Relaxed structures: P4/mbm RbAlF4(100) on R-3m RbNdO2(0001)

3 cells of RbAlF4(100) on 8 of RbNdO2(0001), with [001] along [1-100]; the film is strained by +1.0% and −4.5% in the plane and +1.7% along its normal. The learned potential PET-MAD placed the film on the substrate, for up to three pairs of terminations. DFT then relaxed up to 6 Å on each side of the interface, with the rest of the substrate held and the rest of the film rigid, and the same atoms of each slab alone.

The interface (24 Al, 96 F, 24 Nd, 48 O and 48 Rb atoms), relaxed in r2SCAN+rVV10:
240
Lattice="-5.4508 -3.147 0 7.2678 -12.5882 0 0 0 56" pbc="T T F"
Rb 3.429 -12.706 6.797
Rb 1.612 -9.559 6.797
Rb -0.205 -6.412 6.797
Rb -2.022 -3.265 6.797
O 5.334 -13.702 8.591
O 3.517 -10.555 8.591
O 1.7 -7.408 8.591
O -0.117 -4.261 8.591
O 1.867 -13.606 8.784
O 0.05 -10.459 8.784
O -1.767 -7.312 8.784
O -3.584 -4.165 8.784
Nd 5.443 -11.54 9.737
Nd 3.626 -8.392 9.737
Nd 1.809 -5.245 9.737
Nd -0.008 -2.098 9.737
Nd 3.615 -14.693 9.999
Nd 1.798 -11.546 9.999
Nd -0.019 -8.399 9.999
Nd -1.836 -5.252 9.999
O 5.381 -9.48 11.082
O 3.564 -6.333 11.082
O 1.747 -3.186 11.082
O -0.07 -0.039 11.082
O 3.671 -12.563 11.176
O 1.855 -9.416 11.176
O 0.038 -6.269 11.176
O -1.779 -3.122 11.176
Rb 1.817 -13.637 13.147
Rb 0 -10.49 13.147
Rb 3.634 -10.49 13.147
Rb -1.817 -7.343 13.147
Rb 1.817 -7.343 13.147
Rb -3.634 -4.196 13.147
Rb 0 -4.196 13.147
Rb -1.817 -1.049 13.147
O 1.817 -11.539 15.213
O 5.451 -11.539 15.213
O 0 -8.392 15.213
O 3.634 -8.392 15.213
O -1.817 -5.245 15.213
O 1.817 -5.245 15.213
O -3.634 -2.098 15.213
O 0 -2.098 15.213
Nd 3.634 -12.588 16.407
Nd 1.817 -9.441 16.407
Nd 5.451 -9.441 16.407
Nd 0 -6.294 16.407
Nd 3.634 -6.294 16.407
Nd -1.817 -3.147 16.407
Nd 1.817 -3.147 16.407
Nd 0 0 16.407
O 1.817 -13.637 17.601
O 0 -10.49 17.601
O 3.634 -10.49 17.601
O -1.817 -7.343 17.601
O 1.817 -7.343 17.601
O -3.634 -4.196 17.601
O 0 -4.196 17.601
O -1.817 -1.049 17.601
Rb 1.817 -11.539 19.666
Rb 5.451 -11.539 19.666
Rb 0 -8.392 19.666
Rb 3.634 -8.392 19.666
Rb -1.817 -5.245 19.666
Rb 1.817 -5.245 19.666
Rb -3.634 -2.098 19.666
Rb 0 -2.098 19.666
O 0.021 -12.563 21.732
O 3.604 -12.587 21.677
O 1.779 -9.439 21.707
O -0.027 -6.319 21.744
O -1.812 -3.202 21.716
O -5.392 -3.136 21.741
O -1.808 -9.424 21.758
O -3.595 -6.298 21.79
Nd 3.652 -10.498 22.849
Nd -1.798 -1.048 22.823
Nd -0.002 -10.518 22.941
Nd 1.809 -7.345 22.876
Nd 0.013 -4.189 22.921
Nd 1.81 -13.66 23.01
Nd -1.833 -7.332 22.999
Nd -3.642 -4.201 23.044
O 5.39 -11.576 24.002
O 3.709 -14.636 24.119
O 1.881 -11.517 24.1
O 3.588 -8.363 24.108
O -0.053 -2.117 24.053
O 0.008 -8.408 24.238
O 1.832 -5.334 24.16
O -1.746 -5.209 24.197
Rb 3.768 -12.546 25.929
Rb 1.923 -9.561 25.922
Rb -1.709 -2.962 25.971
Rb 3.61 -6.365 26.096
Rb 0.012 -6.182 26.094
F -0.184 -3.893 28.024
F 1.89 -7.852 28.078
F 4.6 -11.782 28.435
F -3.018 -1.787 28.545
F 1.515 -10.309 28.624
Rb -3.877 -4.904 28.552
F -1.221 -5.993 28.856
Rb 0.903 -12.938 29.146
Al 2.234 -8.956 29.395
F 3.916 -8.649 29.386
Al 4.849 -13.11 29.53
F 6.562 -12.823 29.522
Al -0.082 -4.877 29.487
F 1.6 -4.592 29.551
F -0.924 -3.649 30.419
F 3.454 -12.487 30.475
F 1.254 -8.019 30.488
F 2.494 -10.078 30.902
F 0.013 -5.871 31.023
F -2.185 -1.55 31.009
F 4.834 -10.668 31.659
Rb -0.717 -10.76 31.891
Rb -2.903 -6.62 31.889
F -2.956 -3.785 31.892
Rb 1.979 -14.976 32.029
Al 3.24 -11.35 31.968
F 2.362 -6.245 31.985
Al -1.451 -2.887 32.02
F 1.672 -12.149 32.109
F -0.627 -8.044 32.147
Al 0.859 -7.124 32.053
F 0.073 -2.024 32.075
F 4.028 -12.621 33.014
F 1.689 -8.421 33.013
F -0.747 -4.221 33.007
F 2.96 -10.461 33.522
F 0.454 -6.326 33.619
F -1.986 -2.126 33.576
F 3.027 -14.276 34.599
Al 4.561 -13.398 34.584
Rb 0.624 -12.874 34.585
F 6.095 -12.521 34.568
F 0.604 -10.08 34.599
Al 2.138 -9.201 34.584
Rb -1.798 -8.678 34.585
F 3.672 -8.325 34.568
F -1.818 -5.884 34.599
Al -0.285 -5.005 34.584
Rb -4.221 -4.481 34.585
F 1.25 -4.129 34.568
F 3.829 -12.094 35.598
F 1.406 -7.898 35.598
F -1.016 -3.702 35.598
F 2.617 -9.996 36.149
F 0.195 -5.8 36.149
F -2.228 -1.604 36.149
F 1.815 -12.178 37.15
F -0.607 -7.982 37.15
F -3.03 -3.786 37.15
Rb 1.833 -14.973 37.165
Al 3.349 -11.3 37.164
Rb -0.589 -10.777 37.165
F 4.883 -10.423 37.178
Al 0.926 -7.104 37.164
Rb -3.012 -6.581 37.165
F 2.461 -6.227 37.178
Al -1.496 -2.908 37.164
F 0.038 -2.031 37.178
F 4.086 -12.604 38.176
F 1.664 -8.408 38.176
F -0.759 -4.212 38.176
F 2.872 -10.507 38.73
F 0.45 -6.311 38.73
F -1.973 -2.115 38.73
Al 4.561 -13.398 39.743
Rb 0.624 -12.874 39.744
F 6.095 -12.521 39.727
Al 2.138 -9.201 39.743
Rb -1.798 -8.678 39.744
F 3.672 -8.325 39.727
Al -0.285 -5.005 39.743
Rb -4.221 -4.481 39.744
F 1.25 -4.129 39.727
F 3.027 -14.276 39.758
F 0.604 -10.08 39.758
F -1.818 -5.884 39.758
F 3.829 -12.094 40.757
F 1.406 -7.898 40.757
F -1.016 -3.702 40.757
F 2.617 -9.996 41.308
F 0.195 -5.8 41.308
F -2.228 -1.604 41.308
Rb 1.833 -14.973 42.323
F 1.815 -12.178 42.308
Al 3.349 -11.3 42.323
Rb -0.589 -10.777 42.323
F 4.883 -10.423 42.336
F -0.607 -7.982 42.308
Al 0.926 -7.104 42.323
Rb -3.012 -6.581 42.323
F 2.461 -6.227 42.336
F -3.03 -3.786 42.308
Al -1.496 -2.908 42.323
F 0.038 -2.031 42.336
F 4.083 -12.618 43.326
F 1.661 -8.422 43.326
F -0.762 -4.226 43.326
F 2.88 -10.507 43.897
F 0.457 -6.311 43.897
F -1.965 -2.115 43.897
Al 4.556 -13.386 44.892
F 6.096 -12.532 44.914
Al 2.133 -9.19 44.892
F 3.673 -8.336 44.914
Al -0.29 -4.994 44.892
F 1.25 -4.14 44.914
F 3.053 -14.303 44.963
Rb 0.659 -12.917 45.031
F 0.63 -10.107 44.963
Rb -1.763 -8.721 45.031
F -1.792 -5.911 44.963
Rb -4.186 -4.525 45.031
F 3.795 -12.062 45.889
F 1.373 -7.866 45.889
F -1.05 -3.67 45.889
F 2.626 -9.987 46.482
F 0.203 -5.791 46.482
F -2.219 -1.595 46.482
Al 3.34 -11.244 47.491
Al 0.918 -7.048 47.491
Al -1.505 -2.852 47.491
F 2.204 -12.531 47.721
F 5.029 -10.922 47.701
F -0.219 -8.335 47.721
F 2.607 -6.726 47.701
F -2.642 -4.139 47.721
F 0.184 -2.53 47.701
Rb 2.047 -15.307 48.124
Rb -0.375 -11.111 48.124
Rb -2.798 -6.915 48.124
F 2.873 -10.403 48.922
F 0.451 -6.207 48.922
F -1.972 -2.011 48.922

The strained slab of P4/mbm RbAlF4(100) alone (24 Al, 96 F and 24 Rb atoms), relaxed in r2SCAN+rVV10:
144
Lattice="-5.4508 -3.147 0 7.2678 -12.5882 0 0 0 34.56" pbc="T T F"
F 4.599 -12.016 6.945
F 2.172 -7.838 6.921
F -0.223 -3.671 6.897
F 3.833 -14.449 7.506
F 1.377 -10.247 7.505
F -1.065 -6.048 7.525
Rb 1.043 -13.058 7.574
Rb -1.38 -8.87 7.569
Rb -3.798 -4.677 7.551
Al 4.777 -13.196 8.19
Al 2.346 -9.006 8.179
Al -0.068 -4.816 8.177
F 6.482 -12.905 8.285
F 4.048 -8.709 8.283
F 1.635 -4.53 8.29
F 3.641 -12.295 9.214
F 1.246 -8.076 9.21
F -1.129 -3.842 9.205
F 2.548 -10.058 9.717
F 0.116 -5.863 9.722
F -2.284 -1.649 9.731
F 4.882 -10.533 10.614
F 2.453 -6.317 10.636
Rb 1.916 -15.002 10.735
Rb -0.545 -10.825 10.742
Rb -2.952 -6.621 10.737
F 0.045 -2.102 10.671
F 1.793 -12.198 10.844
Al 3.325 -11.33 10.755
F -0.62 -8.018 10.832
Al 0.903 -7.132 10.757
F -3.022 -3.818 10.805
Al -1.502 -2.926 10.76
F 4.108 -12.62 11.771
F 1.692 -8.422 11.769
F -0.726 -4.224 11.769
F 2.949 -10.492 12.321
F 0.514 -6.305 12.325
F -1.915 -2.114 12.33
Al 4.596 -13.404 13.339
Rb 0.66 -12.88 13.34
F 6.13 -12.527 13.323
Al 2.174 -9.208 13.339
Rb -1.763 -8.684 13.34
F 3.708 -8.331 13.323
Al -0.249 -5.012 13.339
Rb -4.185 -4.488 13.34
F 1.285 -4.135 13.323
F 3.063 -14.282 13.354
F 0.64 -10.086 13.354
F -1.782 -5.89 13.354
F 3.864 -12.101 14.353
F 1.442 -7.905 14.353
F -0.981 -3.709 14.353
F 2.653 -10.002 14.904
F 0.23 -5.806 14.904
F -2.192 -1.61 14.904
Rb 1.869 -14.98 15.92
F 1.851 -12.184 15.905
Al 3.385 -11.306 15.919
Rb -0.554 -10.784 15.92
F 4.919 -10.43 15.933
F -0.571 -7.988 15.905
Al 0.962 -7.11 15.919
Rb -2.977 -6.588 15.92
F 2.496 -6.234 15.933
F -2.994 -3.792 15.905
Al -1.461 -2.914 15.919
F 0.074 -2.037 15.933
F 4.122 -12.611 16.931
F 1.699 -8.415 16.931
F -0.723 -4.219 16.931
F 2.908 -10.514 17.486
F 0.485 -6.318 17.486
F -1.937 -2.122 17.486
F 3.063 -14.282 18.513
Al 4.596 -13.404 18.498
Rb 0.66 -12.88 18.499
F 6.13 -12.527 18.482
F 0.64 -10.086 18.513
Al 2.174 -9.208 18.498
Rb -1.763 -8.684 18.499
F 3.708 -8.331 18.482
F -1.782 -5.89 18.513
Al -0.249 -5.012 18.498
Rb -4.185 -4.488 18.499
F 1.285 -4.135 18.482
F 3.864 -12.101 19.512
F 1.442 -7.905 19.512
F -0.981 -3.709 19.512
F 2.653 -10.002 20.063
F 0.23 -5.806 20.063
F -2.192 -1.61 20.063
Rb 1.869 -14.98 21.078
F 1.851 -12.184 21.064
Al 3.385 -11.306 21.078
Rb -0.554 -10.784 21.078
F 4.919 -10.43 21.091
F -0.571 -7.988 21.064
Al 0.962 -7.11 21.078
Rb -2.977 -6.588 21.078
F 2.496 -6.234 21.091
F -2.994 -3.792 21.064
Al -1.461 -2.914 21.078
F 0.074 -2.037 21.091
F 4.119 -12.624 22.082
F 1.696 -8.428 22.082
F -0.726 -4.232 22.082
F 2.916 -10.514 22.652
F 0.493 -6.318 22.652
F -1.93 -2.122 22.652
Al 4.591 -13.392 23.647
Al 2.169 -9.196 23.647
Al -0.254 -5 23.647
F 3.089 -14.31 23.718
F 6.131 -12.539 23.67
F 0.666 -10.114 23.718
F 3.709 -8.343 23.67
F -1.757 -5.918 23.718
F 1.286 -4.146 23.67
Rb 0.695 -12.924 23.786
Rb -1.728 -8.727 23.786
Rb -4.15 -4.531 23.786
F 3.831 -12.068 24.644
F 1.408 -7.872 24.644
F -1.014 -3.676 24.644
F 2.661 -9.993 25.238
F 0.239 -5.797 25.238
F -2.184 -1.601 25.238
Al 3.376 -11.251 26.247
Al 0.953 -7.055 26.247
Al -1.469 -2.859 26.247
F 2.239 -12.538 26.476
F 5.065 -10.928 26.456
F -0.184 -8.342 26.476
F 2.643 -6.732 26.456
F -2.606 -4.146 26.476
F 0.22 -2.536 26.456
Rb 2.083 -15.313 26.879
Rb -0.34 -11.117 26.879
Rb -2.762 -6.921 26.879
F 2.909 -10.409 27.677
F 0.486 -6.213 27.677
F -1.936 -2.017 27.677

The interface (24 Al, 96 F, 24 Nd, 48 O and 48 Rb atoms), relaxed in r2SCAN+rVV10:
240
Lattice="-5.4508 -3.147 0 7.2678 -12.5882 0 0 0 56" pbc="T T F"
Rb 3.429 -12.706 7.083
Rb 1.612 -9.559 7.083
Rb -0.205 -6.412 7.083
Rb -2.022 -3.265 7.083
O 5.334 -13.702 8.877
O 3.517 -10.555 8.877
O 1.7 -7.408 8.877
O -0.117 -4.261 8.877
O 1.867 -13.606 9.071
O 0.05 -10.459 9.071
O -1.767 -7.312 9.071
O -3.584 -4.165 9.071
Nd 5.443 -11.54 10.024
Nd 3.626 -8.392 10.024
Nd 1.809 -5.245 10.024
Nd -0.008 -2.098 10.024
Nd 3.615 -14.693 10.285
Nd 1.798 -11.546 10.285
Nd -0.019 -8.399 10.285
Nd -1.836 -5.252 10.285
O 5.381 -9.48 11.368
O 3.564 -6.333 11.368
O 1.747 -3.186 11.368
O -0.07 -0.039 11.368
O 3.671 -12.563 11.462
O 1.855 -9.416 11.462
O 0.038 -6.269 11.462
O -1.779 -3.122 11.462
Rb 1.817 -13.637 13.433
Rb 0 -10.49 13.433
Rb 3.634 -10.49 13.433
Rb -1.817 -7.343 13.433
Rb 1.817 -7.343 13.433
Rb -3.634 -4.196 13.433
Rb 0 -4.196 13.433
Rb -1.817 -1.049 13.433
O 1.817 -11.539 15.499
O 5.451 -11.539 15.499
O 0 -8.392 15.499
O 3.634 -8.392 15.499
O -1.817 -5.245 15.499
O 1.817 -5.245 15.499
O -3.634 -2.098 15.499
O 0 -2.098 15.499
Nd 3.634 -12.588 16.693
Nd 1.817 -9.441 16.693
Nd 5.451 -9.441 16.693
Nd 0 -6.294 16.693
Nd 3.634 -6.294 16.693
Nd -1.817 -3.147 16.693
Nd 1.817 -3.147 16.693
Nd 0 0 16.693
O 1.817 -13.637 17.887
O 0 -10.49 17.887
O 3.634 -10.49 17.887
O -1.817 -7.343 17.887
O 1.817 -7.343 17.887
O -3.634 -4.196 17.887
O 0 -4.196 17.887
O -1.817 -1.049 17.887
Rb 1.817 -11.539 19.953
Rb 5.451 -11.539 19.953
Rb 0 -8.392 19.953
Rb 3.634 -8.392 19.953
Rb -1.817 -5.245 19.953
Rb 1.817 -5.245 19.953
Rb -3.634 -2.098 19.953
Rb 0 -2.098 19.953
O 3.622 -12.616 21.972
O 0.042 -12.55 22.038
O 1.778 -9.42 22.009
O -3.609 -6.308 22.034
O -0.029 -6.319 22.026
O -1.829 -3.189 21.989
O -5.414 -3.146 22.019
O -1.796 -9.421 22.074
Nd 5.458 -13.625 23.135
Nd 3.651 -10.487 23.124
Nd 0.002 -4.208 23.141
Nd 1.835 -7.348 23.194
Nd -3.658 -4.193 23.221
Nd 1.802 -13.639 23.308
Nd -0.001 -10.507 23.327
Nd -1.817 -7.372 23.278
O 5.396 -11.584 24.297
O 3.594 -8.424 24.349
O 1.904 -11.507 24.417
O 1.752 -5.198 24.443
O 0.012 -2.167 24.378
O -3.573 -2.07 24.377
O 0.068 -8.357 24.49
O -1.818 -5.256 24.509
Rb 2.022 -9.443 26.249
Rb -1.846 -3.064 26.163
Rb 3.769 -12.538 26.252
Rb 0.093 -6.323 26.296
Rb 1.724 -3.127 26.434
Rb -1.032 -10.072 28.386
F 1.717 -7.883 28.544
F 2.164 -11.189 28.583
F -0.586 -3.592 28.553
F -2.922 -2.644 28.629
F 4.59 -11.834 28.809
F -0.657 -7.327 28.939
F 1.939 -5.507 29.118
Rb 1.792 -14.287 29.313
F -0.297 -1.257 29.487
Al 3.469 -10.797 29.64
F 4.599 -9.486 29.565
Al 0.838 -6.743 29.568
Al -1.476 -2.499 29.568
F 4.747 -13.985 30.631
F 2.357 -9.745 30.606
F -0.096 -5.596 30.604
F -1.366 -3.464 31.038
F 3.413 -11.859 31.057
F 1.297 -7.503 31.077
Rb -2.06 -8.231 31.826
F 5.796 -12.047 31.924
Rb -4.378 -4.155 31.994
F 0.977 -3.736 32.011
Al 4.366 -13.055 32.121
Rb 0.505 -12.34 32.115
Al 1.99 -8.822 32.143
F 3.516 -7.961 32.081
Al -0.486 -4.681 32.125
F 2.836 -13.943 32.227
F 0.41 -9.59 32.17
F -2.005 -5.54 32.271
F 2.737 -10.141 33.117
F 0.356 -5.925 33.12
F -2.046 -1.685 33.124
F 3.971 -12.205 33.678
F 1.588 -8.006 33.708
F -0.878 -3.807 33.681
Rb 1.691 -14.585 34.696
F 1.679 -11.803 34.679
Al 3.205 -10.913 34.695
Rb -0.731 -10.389 34.696
F 4.732 -10.024 34.71
F -0.744 -7.607 34.679
Al 0.782 -6.717 34.695
Rb -3.154 -6.193 34.696
F 2.31 -5.828 34.71
F -3.166 -3.411 34.679
Al -1.64 -2.521 34.695
F -0.113 -1.632 34.71
F 4.865 -13.823 35.709
F 2.442 -9.627 35.709
F 0.019 -5.431 35.709
F 3.653 -11.725 36.26
F 1.231 -7.529 36.26
F -1.192 -3.333 36.26
F 2.89 -13.901 37.288
Al 4.417 -13.011 37.275
Rb 0.482 -12.486 37.275
F 5.944 -12.122 37.26
F 0.468 -9.705 37.288
Al 1.994 -8.815 37.275
Rb -1.94 -8.29 37.275
F 3.521 -7.926 37.26
F -1.955 -5.509 37.288
Al -0.428 -4.619 37.275
Rb -4.363 -4.093 37.275
F 1.099 -3.729 37.26
F 2.755 -10.105 38.286
F 0.333 -5.909 38.286
F -2.09 -1.713 38.286
F 3.969 -12.202 38.841
F 1.546 -8.006 38.841
F -0.876 -3.809 38.841
F 1.679 -11.803 39.838
F -0.744 -7.607 39.838
F -3.166 -3.411 39.838
Rb 1.691 -14.585 39.854
Al 3.205 -10.913 39.853
Rb -0.731 -10.389 39.854
F 4.732 -10.024 39.868
Al 0.782 -6.717 39.853
Rb -3.154 -6.193 39.854
F 2.31 -5.828 39.868
Al -1.64 -2.521 39.853
F -0.113 -1.632 39.868
F 4.865 -13.823 40.868
F 2.442 -9.627 40.868
F 0.019 -5.431 40.868
F 3.653 -11.725 41.419
F 1.231 -7.529 41.419
F -1.192 -3.333 41.419
F 2.89 -13.901 42.447
Al 4.417 -13.011 42.433
Rb 0.482 -12.486 42.434
F 5.944 -12.122 42.419
F 0.468 -9.705 42.447
Al 1.994 -8.815 42.433
Rb -1.94 -8.29 42.434
F 3.521 -7.926 42.419
F -1.955 -5.509 42.447
Al -0.428 -4.619 42.433
Rb -4.363 -4.093 42.434
F 1.099 -3.729 42.419
F 2.771 -10.11 43.44
F 0.348 -5.914 43.44
F -2.074 -1.718 43.44
F 3.973 -12.211 44.01
F 1.55 -8.015 44.01
F -0.873 -3.819 44.01
F 1.652 -11.777 44.996
Al 3.199 -10.927 45.007
F -0.771 -7.58 44.996
Al 0.776 -6.731 45.007
F -3.193 -3.384 44.996
Al -1.646 -2.535 45.007
Rb 1.657 -14.546 45.14
Rb -0.765 -10.35 45.14
F 4.702 -10.007 45.077
Rb -3.188 -6.154 45.14
F 2.28 -5.811 45.077
F -0.143 -1.615 45.077
F 4.827 -13.818 46.016
F 2.404 -9.622 46.016
F -0.018 -5.426 46.016
F 3.631 -11.758 46.561
F 1.209 -7.562 46.561
F -1.214 -3.366 46.561
Al 4.445 -13.062 47.562
Al 2.022 -8.867 47.562
Al -0.4 -4.67 47.562
F 5.711 -11.908 47.849
F 3.288 -7.712 47.849
F 0.866 -3.516 47.849
F 2.84 -13.596 47.955
F 0.417 -9.4 47.955
F -2.005 -5.204 47.955
Rb 0.353 -12.282 48.139
Rb -2.069 -8.086 48.139
Rb -4.492 -3.89 48.139
F 2.756 -10.031 48.604
F 0.333 -5.835 48.604
F -2.09 -1.639 48.604

The strained slab of P4/mbm RbAlF4(100) alone (24 Al, 96 F and 24 Rb atoms), relaxed in r2SCAN+rVV10:
144
Lattice="-5.4508 -3.147 0 7.2678 -12.5882 0 0 0 33.6" pbc="T T F"
F 4.51 -11.845 6.84
F 2.086 -7.65 6.839
F -0.336 -3.453 6.839
F 2.03 -11.316 6.966
F -0.393 -7.12 6.966
F -2.815 -2.923 6.966
Rb 1.879 -14.199 7.218
Rb -0.544 -10.003 7.218
Rb -2.967 -5.807 7.218
Al 3.476 -10.815 7.759
F 4.668 -9.556 7.776
Al 1.053 -6.619 7.758
F 2.245 -5.361 7.775
Al -1.369 -2.423 7.758
F -0.178 -1.165 7.776
F 4.811 -13.899 8.758
F 2.388 -9.703 8.758
F -0.034 -5.508 8.758
F 3.573 -11.752 9.262
F 1.151 -7.556 9.261
F -1.273 -3.359 9.262
F 5.912 -12.069 10.192
F 3.489 -7.873 10.192
F 1.066 -3.677 10.191
Al 4.43 -13.007 10.288
Rb 0.489 -12.413 10.273
Al 2.007 -8.811 10.289
Rb -1.933 -8.218 10.273
Al -0.415 -4.615 10.288
Rb -4.356 -4.021 10.273
F 2.886 -13.863 10.367
F 0.464 -9.668 10.367
F -1.959 -5.472 10.367
F 2.809 -10.073 11.302
F 0.387 -5.876 11.302
F -2.036 -1.681 11.301
F 4.016 -12.171 11.863
F 1.593 -7.975 11.863
F -0.829 -3.779 11.863
Rb 1.732 -14.553 12.876
F 1.719 -11.771 12.859
Al 3.245 -10.881 12.875
Rb -0.691 -10.357 12.876
F 4.773 -9.992 12.89
F -0.703 -7.575 12.859
Al 0.823 -6.685 12.875
Rb -3.114 -6.161 12.876
F 2.35 -5.796 12.89
F -3.126 -3.379 12.859
Al -1.6 -2.489 12.875
F -0.072 -1.6 12.89
F 4.905 -13.792 13.889
F 2.482 -9.596 13.889
F 0.06 -5.399 13.889
F 3.694 -11.693 14.44
F 1.271 -7.497 14.44
F -1.151 -3.301 14.44
F 5.984 -12.09 15.441
F 3.562 -7.894 15.441
F 1.139 -3.698 15.441
F 2.931 -13.869 15.469
Al 4.457 -12.979 15.455
Rb 0.523 -12.454 15.455
F 0.508 -9.673 15.469
Al 2.035 -8.783 15.455
Rb -1.9 -8.258 15.455
F -1.915 -5.477 15.469
Al -0.388 -4.587 15.455
Rb -4.322 -4.062 15.455
F 2.795 -10.073 16.467
F 0.373 -5.878 16.467
F -2.05 -1.681 16.467
F 4.009 -12.17 17.021
F 1.587 -7.974 17.021
F -0.836 -3.778 17.021
Rb 1.732 -14.553 18.035
F 1.719 -11.771 18.018
Al 3.245 -10.881 18.034
Rb -0.691 -10.357 18.035
F 4.773 -9.992 18.049
F -0.703 -7.575 18.018
Al 0.823 -6.685 18.034
Rb -3.114 -6.161 18.035
F 2.35 -5.796 18.049
F -3.126 -3.379 18.018
Al -1.6 -2.489 18.034
F -0.072 -1.6 18.049
F 4.905 -13.792 19.048
F 2.482 -9.596 19.048
F 0.06 -5.399 19.048
F 3.694 -11.693 19.599
F 1.271 -7.497 19.599
F -1.151 -3.301 19.599
F 2.931 -13.869 20.627
Al 4.457 -12.979 20.614
Rb 0.523 -12.454 20.614
F 5.984 -12.09 20.599
F 0.508 -9.673 20.627
Al 2.035 -8.783 20.614
Rb -1.9 -8.258 20.614
F 3.562 -7.894 20.599
F -1.915 -5.477 20.627
Al -0.388 -4.587 20.614
Rb -4.322 -4.062 20.614
F 1.139 -3.698 20.599
F 2.811 -10.079 21.62
F 0.388 -5.883 21.62
F -2.034 -1.687 21.62
F 4.013 -12.18 22.19
F 1.59 -7.984 22.19
F -0.832 -3.788 22.19
F 1.692 -11.745 23.176
Al 3.239 -10.895 23.187
F -0.73 -7.549 23.176
Al 0.817 -6.699 23.187
F -3.153 -3.353 23.176
Al -1.606 -2.503 23.187
Rb 1.698 -14.514 23.32
Rb -0.725 -10.318 23.32
F 4.742 -9.976 23.257
Rb -3.147 -6.122 23.32
F 2.32 -5.779 23.257
F -0.103 -1.583 23.257
F 4.867 -13.786 24.196
F 2.445 -9.59 24.196
F 0.022 -5.394 24.196
F 3.671 -11.726 24.741
F 1.249 -7.53 24.741
F -1.174 -3.334 24.741
Al 4.485 -13.031 25.742
Al 2.063 -8.835 25.742
Al -0.36 -4.639 25.742
F 5.752 -11.877 26.03
F 3.329 -7.681 26.03
F 0.906 -3.484 26.03
F 2.88 -13.565 26.135
F 0.458 -9.368 26.135
F -1.965 -5.172 26.135
Rb 0.394 -12.251 26.32
Rb -2.029 -8.055 26.32
Rb -4.451 -3.858 26.32
F 2.796 -10 26.784
F 0.373 -5.804 26.784
F -2.049 -1.608 26.784
